Relaxed structures: Sr3Ag2Mg2P4

In Sr3Ag2Mg2P4, every Ag atom was replaced by Li, Cu, Au or Hg. Each began in the structure of Sr3Ag2Mg2P4, and the atoms and the lattice relaxed within its symmetry.

Sr3Ag2Mg2P4 (P-3m1), relaxed in LDA (VASP):
{"group": "P-3m1", "cell": {"a": 4.286, "c": 15.235}, "sites": [["Ag", "2d", "1/3", "2/3", 0.1349], ["Mg", "2d", "1/3", "2/3", 0.5607], ["P", "2d", "1/3", "2/3", 0.3894], ["P", "2d", "1/3", "2/3", 0.8659], ["Sr", "1a", 0, 0, 0], ["Sr", "2c", 0, 0, 0.2683]]}

Sr3Ag2Mg2P4 (P-3m1), relaxed in OFR2 (VASP):
{"group": "P-3m1", "cell": {"a": 4.335, "c": 15.439}, "sites": [["Ag", "2d", "1/3", "2/3", 0.1349], ["Mg", "2d", "1/3", "2/3", 0.56], ["P", "2d", "1/3", "2/3", 0.3907], ["P", "2d", "1/3", "2/3", 0.8655], ["Sr", "1a", 0, 0, 0], ["Sr", "2c", 0, 0, 0.2688]]}

Sr3Ag2Mg2P4 (P-3m1), relaxed in r2SCAN+SOC (our DFT code):
{"group": "P-3m1", "cell": {"a": 4.363, "c": 15.577}, "sites": [["Ag", "2d", "1/3", "2/3", 0.1347], ["Mg", "2d", "1/3", "2/3", 0.5599], ["P", "2d", "1/3", "2/3", 0.3914], ["P", "2d", "1/3", "2/3", 0.8655], ["Sr", "1a", 0, 0, 0], ["Sr", "2c", 0, 0, 0.2687]]}

Sr3Ag2Mg2P4 (P-3m1), relaxed in SCAN0 (VASP):
{"group": "P-3m1", "cell": {"a": 4.348, "c": 15.497}, "sites": [["Ag", "2d", "1/3", "2/3", 0.1345], ["Mg", "2d", "1/3", "2/3", 0.5597], ["P", "2d", "1/3", "2/3", 0.3916], ["P", "2d", "1/3", "2/3", 0.8655], ["Sr", "1a", 0, 0, 0], ["Sr", "2c", 0, 0, 0.2687]]}

Sr3Li2Mg2P4 (P-3m1), relaxed in PBEsol (our DFT code):
{"group": "P-3m1", "cell": {"a": 4.308, "c": 15.092}, "sites": [["Li", "2d", "1/3", "2/3", 0.1311], ["Mg", "2d", "1/3", "2/3", 0.5618], ["P", "2d", "1/3", "2/3", 0.3872], ["P", "2d", "1/3", "2/3", 0.8684], ["Sr", "1a", 0, 0, 0], ["Sr", "2c", 0, 0, 0.2643]]}

Sr3Li2Mg2P4 (P-3m1), relaxed in LDA (VASP):
{"group": "P-3m1", "cell": {"a": 4.272, "c": 14.936}, "sites": [["Li", "2d", "1/3", "2/3", 0.1311], ["Mg", "2d", "1/3", "2/3", 0.5619], ["P", "2d", "1/3", "2/3", 0.387], ["P", "2d", "1/3", "2/3", 0.8685], ["Sr", "1a", 0, 0, 0], ["Sr", "2c", 0, 0, 0.2642]]}

Sr3Li2Mg2P4 (P-3m1), relaxed in OFR2 (VASP):
{"group": "P-3m1", "cell": {"a": 4.309, "c": 15.17}, "sites": [["Li", "2d", "1/3", "2/3", 0.1325], ["Mg", "2d", "1/3", "2/3", 0.561], ["P", "2d", "1/3", "2/3", 0.3885], ["P", "2d", "1/3", "2/3", 0.8677], ["Sr", "1a", 0, 0, 0], ["Sr", "2c", 0, 0, 0.2652]]}

Sr3Li2Mg2P4 (P-3m1), relaxed in r2SCAN+SOC (our DFT code):
{"group": "P-3m1", "cell": {"a": 4.335, "c": 15.319}, "sites": [["Li", "2d", "1/3", "2/3", 0.1316], ["Mg", "2d", "1/3", "2/3", 0.561], ["P", "2d", "1/3", "2/3", 0.3893], ["P", "2d", "1/3", "2/3", 0.868], ["Sr", "1a", 0, 0, 0], ["Sr", "2c", 0, 0, 0.265]]}

Sr3Li2Mg2P4 (P-3m1), relaxed in HSE06 (our DFT code):
{"group": "P-3m1", "cell": {"a": 4.327, "c": 15.292}, "sites": [["Li", "2d", "1/3", "2/3", 0.1315], ["Mg", "2d", "1/3", "2/3", 0.5611], ["P", "2d", "1/3", "2/3", 0.3891], ["P", "2d", "1/3", "2/3", 0.868], ["Sr", "1a", 0, 0, 0], ["Sr", "2c", 0, 0, 0.2648]]}

Sr3Cu2Mg2P4 (P-3m1), relaxed in PBEsol (our DFT code):
{"group": "P-3m1", "cell": {"a": 4.155, "c": 15.568}, "sites": [["Cu", "2d", "1/3", "2/3", 0.1334], ["Mg", "2d", "1/3", "2/3", 0.5597], ["P", "2d", "1/3", "2/3", 0.3887], ["P", "2d", "1/3", "2/3", 0.8671], ["Sr", "1a", 0, 0, 0], ["Sr", "2c", 0, 0, 0.2657]]}

Sr3Cu2Mg2P4 (P-3m1), relaxed in LDA (VASP):
{"group": "P-3m1", "cell": {"a": 4.122, "c": 15.405}, "sites": [["Cu", "2d", "1/3", "2/3", 0.1332], ["Mg", "2d", "1/3", "2/3", 0.5598], ["P", "2d", "1/3", "2/3", 0.3885], ["P", "2d", "1/3", "2/3", 0.8672], ["Sr", "1a", 0, 0, 0], ["Sr", "2c", 0, 0, 0.2654]]}

Sr3Cu2Mg2P4 (P-3m1), relaxed in OFR2 (VASP):
{"group": "P-3m1", "cell": {"a": 4.165, "c": 15.617}, "sites": [["Cu", "2d", "1/3", "2/3", 0.1338], ["Mg", "2d", "1/3", "2/3", 0.5593], ["P", "2d", "1/3", "2/3", 0.3899], ["P", "2d", "1/3", "2/3", 0.8666], ["Sr", "1a", 0, 0, 0], ["Sr", "2c", 0, 0, 0.2664]]}

Sr3Cu2Mg2P4 (P-3m1), relaxed in r2SCAN+SOC (our DFT code):
{"group": "P-3m1", "cell": {"a": 4.189, "c": 15.748}, "sites": [["Cu", "2d", "1/3", "2/3", 0.1335], ["Mg", "2d", "1/3", "2/3", 0.5594], ["P", "2d", "1/3", "2/3", 0.3907], ["P", "2d", "1/3", "2/3", 0.8667], ["Sr", "1a", 0, 0, 0], ["Sr", "2c", 0, 0, 0.2664]]}

Sr3Cu2Mg2P4 (P-3m1), relaxed in HSE06 (our DFT code):
{"group": "P-3m1", "cell": {"a": 4.209, "c": 15.669}, "sites": [["Cu", "2d", "1/3", "2/3", 0.1335], ["Mg", "2d", "1/3", "2/3", 0.5596], ["P", "2d", "1/3", "2/3", 0.3904], ["P", "2d", "1/3", "2/3", 0.8668], ["Sr", "1a", 0, 0, 0], ["Sr", "2c", 0, 0, 0.2663]]}

Sr3Au2Mg2P4 (P-3m1), relaxed in PBEsol (our DFT code):
{"group": "P-3m1", "cell": {"a": 4.293, "c": 15.571}, "sites": [["Au", "2d", "1/3", "2/3", 0.1351], ["Mg", "2d", "1/3", "2/3", 0.5598], ["P", "2d", "1/3", "2/3", 0.3905], ["P", "2d", "1/3", "2/3", 0.8648], ["Sr", "1a", 0, 0, 0], ["Sr", "2c", 0, 0, 0.2696]]}

Sr3Au2Mg2P4 (P-3m1), relaxed in LDA (VASP):
{"group": "P-3m1", "cell": {"a": 4.262, "c": 15.396}, "sites": [["Au", "2d", "1/3", "2/3", 0.1351], ["Mg", "2d", "1/3", "2/3", 0.56], ["P", "2d", "1/3", "2/3", 0.3903], ["P", "2d", "1/3", "2/3", 0.8648], ["Sr", "1a", 0, 0, 0], ["Sr", "2c", 0, 0, 0.2695]]}

Sr3Au2Mg2P4 (P-3m1), relaxed in OFR2 (VASP):
{"group": "P-3m1", "cell": {"a": 4.305, "c": 15.587}, "sites": [["Au", "2d", "1/3", "2/3", 0.1349], ["Mg", "2d", "1/3", "2/3", 0.5593], ["P", "2d", "1/3", "2/3", 0.3914], ["P", "2d", "1/3", "2/3", 0.8645], ["Sr", "1a", 0, 0, 0], ["Sr", "2c", 0, 0, 0.2697]]}

Sr3Au2Mg2P4 (P-3m1), relaxed in r2SCAN+SOC (our DFT code):
{"group": "P-3m1", "cell": {"a": 4.316, "c": 15.775}, "sites": [["Au", "2d", "1/3", "2/3", 0.1349], ["Mg", "2d", "1/3", "2/3", 0.5592], ["P", "2d", "1/3", "2/3", 0.3923], ["P", "2d", "1/3", "2/3", 0.8644], ["Sr", "1a", 0, 0, 0], ["Sr", "2c", 0, 0, 0.2698]]}

Sr3Au2Mg2P4 (P-3m1), relaxed in HSE06 (our DFT code):
{"group": "P-3m1", "cell": {"a": 4.324, "c": 15.729}, "sites": [["Au", "2d", "1/3", "2/3", 0.1352], ["Mg", "2d", "1/3", "2/3", 0.5593], ["P", "2d", "1/3", "2/3", 0.3921], ["P", "2d", "1/3", "2/3", 0.8643], ["Sr", "1a", 0, 0, 0], ["Sr", "2c", 0, 0, 0.27]]}

Sr3Hg2Mg2P4 (P-3m1), relaxed in PBEsol (our DFT code):
{"group": "P-3m1", "cell": {"a": 4.302, "c": 16.451}, "sites": [["Hg", "2d", "1/3", "2/3", 0.1233], ["Mg", "2d", "1/3", "2/3", 0.5568], ["P", "2d", "1/3", "2/3", 0.3966], ["P", "2d", "1/3", "2/3", 0.831], ["Sr", "1a", 0, 0, 0], ["Sr", "2c", 0, 0, 0.2836]]}

Sr3Hg2Mg2P4 (P-3m1), relaxed in LDA (VASP):
{"group": "P-3m1", "cell": {"a": 4.268, "c": 16.26}, "sites": [["Hg", "2d", "1/3", "2/3", 0.1228], ["Mg", "2d", "1/3", "2/3", 0.557], ["P", "2d", "1/3", "2/3", 0.3963], ["P", "2d", "1/3", "2/3", 0.8309], ["Sr", "1a", 0, 0, 0], ["Sr", "2c", 0, 0, 0.2835]]}

Sr3Hg2Mg2P4 (P-3m1), relaxed in OFR2 (VASP):
{"group": "P-3m1", "cell": {"a": 4.312, "c": 16.535}, "sites": [["Hg", "2d", "1/3", "2/3", 0.122], ["Mg", "2d", "1/3", "2/3", 0.5562], ["P", "2d", "1/3", "2/3", 0.3978], ["P", "2d", "1/3", "2/3", 0.8289], ["Sr", "1a", 0, 0, 0], ["Sr", "2c", 0, 0, 0.2844]]}

Sr3Hg2Mg2P4 (P-3m1), relaxed in r2SCAN+SOC (our DFT code):
{"group": "P-3m1", "cell": {"a": 4.325, "c": 16.696}, "sites": [["Hg", "2d", "1/3", "2/3", 0.1226], ["Mg", "2d", "1/3", "2/3", 0.5561], ["P", "2d", "1/3", "2/3", 0.3985], ["P", "2d", "1/3", "2/3", 0.8308], ["Sr", "1a", 0, 0, 0], ["Sr", "2c", 0, 0, 0.284]]}

Sr3Hg2Mg2P4 (P-3m1), relaxed in HSE06 (our DFT code):
{"group": "P-3m1", "cell": {"a": 4.323, "c": 16.772}, "sites": [["Hg", "2d", "1/3", "2/3", 0.1246], ["Mg", "2d", "1/3", "2/3", 0.5558], ["P", "2d", "1/3", "2/3", 0.3989], ["P", "2d", "1/3", "2/3", 0.8293], ["Sr", "1a", 0, 0, 0], ["Sr", "2c", 0, 0, 0.2856]]}

Sr3Au2Mg2P4 (P-3m1), held on the lattice of Sr3Ag2Mg2P4, relaxed in r2SCAN (our DFT code):
{"group": "P-3m1", "cell": {"a": 4.365, "c": 15.573}, "sites": [["Au", "2d", "1/3", "2/3", 0.1348], ["Mg", "2d", "1/3", "2/3", 0.5597], ["P", "2d", "1/3", "2/3", 0.3918], ["P", "2d", "1/3", "2/3", 0.8645], ["Sr", "1a", 0, 0, 0], ["Sr", "2c", 0, 0, 0.2695]]}

Sr3Au2Mg2P4 (P-3m1), held on the lattice of Sr3Ag2Mg2P4, relaxed in PBEsol (our DFT code):
{"group": "P-3m1", "cell": {"a": 4.324, "c": 15.397}, "sites": [["Au", "2d", "1/3", "2/3", 0.135], ["Mg", "2d", "1/3", "2/3", 0.5603], ["P", "2d", "1/3", "2/3", 0.39], ["P", "2d", "1/3", "2/3", 0.8648], ["Sr", "1a", 0, 0, 0], ["Sr", "2c", 0, 0, 0.2692]]}

Sr3Au2Mg2P4 (P-3m1), held on the lattice of Sr3Ag2Mg2P4, relaxed in LDA (VASP):
{"group": "P-3m1", "cell": {"a": 4.286, "c": 15.233}, "sites": [["Au", "2d", "1/3", "2/3", 0.1351], ["Mg", "2d", "1/3", "2/3", 0.5605], ["P", "2d", "1/3", "2/3", 0.3898], ["P", "2d", "1/3", "2/3", 0.8649], ["Sr", "1a", 0, 0, 0], ["Sr", "2c", 0, 0, 0.2693]]}

Sr3Au2Mg2P4 (P-3m1), held on the lattice of Sr3Ag2Mg2P4, relaxed in OFR2 (VASP):
{"group": "P-3m1", "cell": {"a": 4.335, "c": 15.436}, "sites": [["Au", "2d", "1/3", "2/3", 0.1349], ["Mg", "2d", "1/3", "2/3", 0.5598], ["P", "2d", "1/3", "2/3", 0.391], ["P", "2d", "1/3", "2/3", 0.8646], ["Sr", "1a", 0, 0, 0], ["Sr", "2c", 0, 0, 0.2695]]}

Sr3Au2Mg2P4 (P-3m1), held on the lattice of Sr3Ag2Mg2P4, relaxed in r2SCAN+SOC (our DFT code):
{"group": "P-3m1", "cell": {"a": 4.363, "c": 15.576}, "sites": [["Au", "2d", "1/3", "2/3", 0.1348], ["Mg", "2d", "1/3", "2/3", 0.5597], ["P", "2d", "1/3", "2/3", 0.3918], ["P", "2d", "1/3", "2/3", 0.8644], ["Sr", "1a", 0, 0, 0], ["Sr", "2c", 0, 0, 0.2695]]}

Sr3Au2Mg2P4 (P-3m1), held on the lattice of Sr3Ag2Mg2P4, relaxed in HSE06 (our DFT code):
{"group": "P-3m1", "cell": {"a": 4.369, "c": 15.553}, "sites": [["Au", "2d", "1/3", "2/3", 0.1351], ["Mg", "2d", "1/3", "2/3", 0.5598], ["P", "2d", "1/3", "2/3", 0.3917], ["P", "2d", "1/3", "2/3", 0.8644], ["Sr", "1a", 0, 0, 0], ["Sr", "2c", 0, 0, 0.2697]]}
